Relaxed point defects in V2W10N13 (Pmm2)

Each is one defect in a periodic cell, named by the atoms that it adds and removes. Nearby atoms may have rearranged, and its site needn't be the most stable one. Unless it was free, the lattice is the bulk crystal's, which may come from another functional.

One N vacancy (N51V8W40, net moment 0.9 μB), relaxed in r2SCAN:
99
Lattice="0 8.1845 8.1859 8.1907 -8.1845 0 16.3814 -16.3691 -16.3718" pbc="T T T"
N 16.376 -14.345 -14.329
W 22.538 -20.459 -12.304
W 20.472 -18.417 -12.302
W 18.428 -16.369 -12.344
N 14.335 -14.319 -12.29
W 16.384 -14.314 -12.298
W 16.421 -16.369 -10.384
W 20.448 -16.369 -10.365
W 12.297 -12.276 -10.255
W 16.371 -12.282 -10.262
N 20.471 -18.422 -10.247
N 18.433 -16.369 -10.246
N 22.529 -16.369 -10.224
N 16.39 -14.32 -10.242
N 14.334 -12.274 -10.247
N 18.431 -14.346 -8.177
W 16.379 -14.222 -8.168
W 20.496 -14.239 -8.165
W 14.338 -12.3 -8.186
W 18.425 -12.3 -8.205
W 12.305 -10.314 -8.165
N 10.241 -10.208 -8.177
N 14.342 -10.222 -8.198
W 16.377 -10.201 -8.166
N 18.418 -10.229 -8.187
N 8.206 -8.185 -8.182
N 12.338 -8.185 -8.184
V 14.415 -8.185 -8.18
V 10.226 -8.185 -7.96
V 16.318 -8.185 -6.167
N 14.335 -12.274 -6.147
W 16.392 -12.279 -6.137
N 18.429 -12.28 -6.147
W 20.468 -12.278 -6.146
N 12.299 -10.213 -6.136
N 16.376 -10.209 -6.143
N 10.236 -8.185 -6.144
V 12.429 -8.185 -6.117
N 14.351 -8.185 -6.149
N 8.181 -6.156 -6.142
N 12.299 -6.156 -6.136
W 10.232 -8.185 -4.16
W 14.347 -12.279 -4.118
N 10.237 -10.228 -4.119
W 12.291 -10.226 -4.115
N 14.335 -10.234 -4.104
W 16.384 -10.24 -4.112
N 18.43 -10.236 -4.122
W 14.345 -8.185 -4.052
N 6.142 -6.136 -4.102
W 8.186 -6.134 -4.125
N 10.237 -6.141 -4.119
W 12.291 -6.143 -4.115
W 10.227 -4.1 -4.099
W 12.253 -8.185 -2.172
N 12.28 -10.238 -2.061
N 16.39 -10.233 -2.056
W 8.215 -8.185 -2.051
N 10.235 -8.185 -2.057
N 8.198 -6.137 -2.057
N 12.28 -6.131 -2.061
W 4.106 -4.093 -2.069
N 6.143 -4.095 -2.061
W 8.181 -4.087 -2.076
N 10.238 -4.092 -2.059
N 14.336 -8.185 -2.038
W 8.187 -6.168 0.02
N 10.227 -6.14 -0.001
N 14.33 -6.138 -0.005
W 12.264 -6.049 0.019
W 6.147 -4.069 0
W 10.235 -4.069 -0.02
W 4.073 -2.136 0.019
W 8.188 -2.147 0.018
N 6.139 -2.047 -0.005
N 4.034 0 0.004
V 1.975 0 0.105
V 6.14 0 0.062
N 6.144 -4.095 2.039
W 8.201 -4.09 2.049
N 10.238 -4.089 2.039
W 12.277 -4.091 2.039
N 4.096 -2.035 2.048
N 8.181 -2.029 2.044
N 2.023 0 2.017
N 4.096 2.035 2.048
V 4.101 0 2.079
N 6.134 0 2.071
V 8.091 0 2.087
W 10.227 -4.085 4.087
W 8.186 -2.05 4.061
N 6.142 -2.049 4.084
W 6.145 0 4.087
W 4.09 2.048 4.07
N 2.049 2.051 4.064
N 8.198 -2.048 6.129
N 4.09 2.053 6.125
N 2.047 4.092 6.127
N 6.151 2.037 8.174
